Relaxed surfaces of RhLu3O6 (Ia-3)

Miller indices refer to the conventional cell with roughly a = 10.1 Å. A slab's termination, or an adsorbate's site, needn't be the most stable one. Unless it was free, the lattice is the bulk crystal's, which may come from another functional.

A (111) slab (48 Lu, 96 O and 16 Rh atoms), relaxed in r2SCAN+rVV10:
160
Lattice="14.318 0 0 7.159 12.3997 0 0 0 26.0211" pbc="T T F"
O 14.283 1.874 7.635
O 19.872 11.432 7.635
O 8.799 11.493 7.635
O 3.632 1.883 7.914
O 10.872 2.204 7.914
O 6.973 8.313 7.914
O 6.954 1.99 8.115
O 9.117 5.028 8.115
O 12.242 4.985 8.13
O 5.406 5.382 8.115
O 18.198 8.109 8.13
O 12.514 11.705 8.13
Lu 8.948 2.856 8.426
Lu 5.158 3.222 8.426
Lu 7.371 6.322 8.426
Lu 11.128 0.149 8.509
Lu 1.724 2.688 8.509
Lu 8.625 9.563 8.509
Rh 0 0 8.6
Lu 12.734 2.941 8.667
Lu 19.722 9.558 8.667
Lu 10.498 12.301 8.667
Rh 7.133 0.041 8.761
Rh 3.628 6.202 8.761
Rh 10.716 6.157 8.761
Lu 13.938 5.987 8.964
Lu 16.482 9.078 8.964
Lu 12.534 9.735 8.964
O 15.899 6.957 9.091
O 12.393 7.552 9.091
O 14.662 10.291 9.091
O 9.065 0.723 9.27
O 3.252 4.187 9.27
O 9.159 7.489 9.27
O 14.617 4.014 9.508
O 10.486 10.133 9.508
O 17.851 10.652 9.508
O 12.696 0.903 9.661
O 1.593 0.953 9.661
O 7.188 10.543 9.661
O 5.59 3.131 10.523
O 8.812 3.276 10.523
O 7.075 5.993 10.523
O 6.887 0.049 10.745
O 10.832 5.94 10.745
O 3.758 6.41 10.745
O 12.448 3.433 10.924
O 19.439 9.064 10.924
O 11.067 12.303 10.924
O 13.967 6.152 11.087
O 16.325 9.02 11.087
O 12.662 9.628 11.087
Lu 8.732 1.19 11.344
Lu 3.824 4.242 11.344
Lu 8.921 6.967 11.344
Lu 16.026 6.867 11.377
Lu 12.252 7.487 11.377
Lu 14.676 10.445 11.377
Rh 7.159 4.133 11.518
Rh 14.307 4.108 11.567
Rh 17.925 10.336 11.567
Rh 10.722 10.356 11.567
Lu 2.065 0.817 11.743
Lu 5.347 1.299 11.714
Lu 12.578 1.38 11.743
Lu 10.52 3.981 11.714
Lu 5.611 7.12 11.714
Lu 6.834 10.203 11.743
O 14.624 2.097 12.035
O 8.822 11.087 12.035
O 19.508 11.616 12.035
O 16.216 4.846 12.194
O 10.407 8.333 12.194
O 16.331 11.621 12.194
O 10.516 1.856 12.356
O 3.509 2.365 12.356
O 7.453 8.179 12.356
O 7.207 2.283 12.536
O 5.533 5.016 12.536
O 8.737 5.1 12.536
O 12.74 7.3 13.485
O 15.944 7.383 13.485
O 14.27 10.116 13.485
O 14.024 4.221 13.665
O 17.968 10.035 13.665
O 10.961 10.544 13.665
O 5.146 0.779 13.827
O 11.07 4.067 13.827
O 5.261 7.554 13.827
O 1.969 0.783 13.986
O 12.655 1.313 13.986
O 6.853 10.303 13.986
Lu 14.643 2.196 14.278
Lu 15.866 5.28 14.307
Lu 10.957 8.419 14.307
Lu 8.899 11.02 14.278
Lu 16.13 11.101 14.307
Lu 19.412 11.583 14.278
Rh 10.755 2.044 14.454
Rh 3.552 2.064 14.454
Rh 7.17 8.292 14.454
Rh 14.318 8.266 14.503
Lu 6.801 1.955 14.644
Lu 9.225 4.912 14.644
Lu 5.451 5.533 14.644
Lu 12.556 5.432 14.677
Lu 17.653 8.158 14.677
Lu 12.745 11.209 14.677
O 8.815 2.772 14.934
O 5.152 3.38 14.934
O 7.51 6.248 14.934
O 10.41 0.097 15.097
O 2.038 3.336 15.097
O 9.029 8.967 15.097
O 17.719 5.989 15.276
O 10.645 6.46 15.276
O 14.59 12.35 15.276
O 14.402 6.406 15.498
O 12.665 9.124 15.498
O 15.887 9.269 15.498
O 14.289 1.856 16.361
O 19.884 11.447 16.361
O 8.781 11.496 16.361
O 3.626 1.748 16.513
O 10.991 2.266 16.513
O 6.86 8.386 16.513
O 12.318 4.91 16.751
O 18.224 8.212 16.751
O 12.412 11.677 16.751
O 6.815 2.109 16.93
O 9.084 4.847 16.93
O 5.578 5.443 16.93
Lu 8.943 2.665 17.057
Lu 4.995 3.322 17.057
Lu 7.539 6.413 17.057
Rh 10.761 6.243 17.26
Rh 17.849 6.198 17.26
Rh 14.344 12.359 17.26
Rh 0 0 17.422
Lu 10.979 0.099 17.354
Lu 1.755 2.842 17.354
Lu 8.743 9.459 17.354
Lu 12.852 2.837 17.513
Lu 19.753 9.712 17.513
Lu 10.349 12.251 17.513
Lu 14.106 6.078 17.595
Lu 16.319 9.177 17.595
Lu 12.529 9.544 17.595
O 8.963 0.694 17.891
O 3.279 4.291 17.891
O 16.071 7.018 17.906
O 9.235 7.415 17.891
O 12.36 7.372 17.906
O 14.522 10.409 17.906
O 14.504 4.087 18.107
O 10.605 10.196 18.107
O 17.845 10.517 18.107
O 12.678 0.906 18.386
O 1.605 0.968 18.386
O 7.194 10.526 18.386

A (110) slab (24 Lu, 48 O and 8 Rh atoms), relaxed in r2SCAN+rVV10 with the first 33 atoms held:
80
Lattice="8.7679 0 0 -2.9226 8.2665 0 0 0 28.3471" pbc="T T F"
Lu 7.518 1.332 11.458
Lu 1.672 5.465 11.458
O 6.71 3.41 11.562
O 4.867 7.438 11.604
O 3.787 4.921 11.674
Lu -1.672 7.382 11.716
O 0.865 4.069 12.927
Lu 4.173 0.149 12.989
O 3.548 2.292 12.997
Rh 1.461 2.067 13.248
O 6.471 5.87 13.178
Rh 4.384 6.2 13.248
O 2.297 6.53 13.317
O -0.625 1.841 13.499
Lu -1.25 3.984 13.506
O 2.058 0.064 13.568
Lu 1.672 5.017 14.779
O 4.981 7.479 14.821
O 4.981 0.724 14.933
O 3.901 4.961 14.891
Lu 4.173 2.802 15.037
Lu -1.672 6.935 15.037
O 1.945 2.87 15.142
O 6.3 3.265 15.184
Lu 7.096 1.183 15.296
O -0.455 5.122 15.253
O -0.625 8.162 16.507
O 1.945 6.224 16.576
Lu 4.173 6.349 16.569
Rh 4.384 0 16.827
O -0.455 2.276 16.758
Rh -1.461 4.133 16.827
O 6.3 5.991 16.897
O -0.955 4.83 7.734
Lu 7.443 0.746 7.796
O 0.832 0.782 7.797
O 2.309 3.549 7.805
O 5.342 0.909 7.954
Lu 4.21 2.685 8.014
Lu -1.666 6.895 8.005
O 4.886 7.022 8.057
Lu 1.127 5.292 8.196
O 0.365 7.331 8.245
Lu 1.263 2.203 9.303
O 5.2 4 9.283
O 7.757 2.072 9.4
Rh 7.273 4.125 9.635
O 2.447 6.379 9.593
Rh 1.474 8.223 9.648
O 3.403 1.82 9.724
Lu 4.562 6.039 9.925
O 0.557 4.254 9.966
O -1.96 6.126 9.968
Lu 4.606 2.948 11.232
O 0.462 7.275 11.249
O 0.996 1.284 11.319
O 5.407 0.891 11.351
Lu 1.682 1.89 17.016
O 3.899 2.042 17.088
O 6.476 0.117 17.165
O 6.277 3.174 18.423
O -0.467 5.003 18.438
Lu -1.267 7.049 18.376
O 3.858 5.263 18.454
Lu 1.638 5.413 18.62
Lu 7.52 1.368 18.722
O 0.894 7.515 18.683
O 0.863 0.79 18.805
O 1.973 3.249 18.753
Lu 4.168 3.113 19.048
O 6.363 6.391 20.04
Lu 6.994 4.315 20.103
O 3.781 8.203 20.073
Rh 1.458 2.042 20.201
Rh 4.335 6.142 20.188
O 3.46 1.525 20.379
O -0.449 2.642 20.368
Lu 1.795 8.038 20.493
O 2.225 5.966 20.592
O 4.946 4.257 20.686
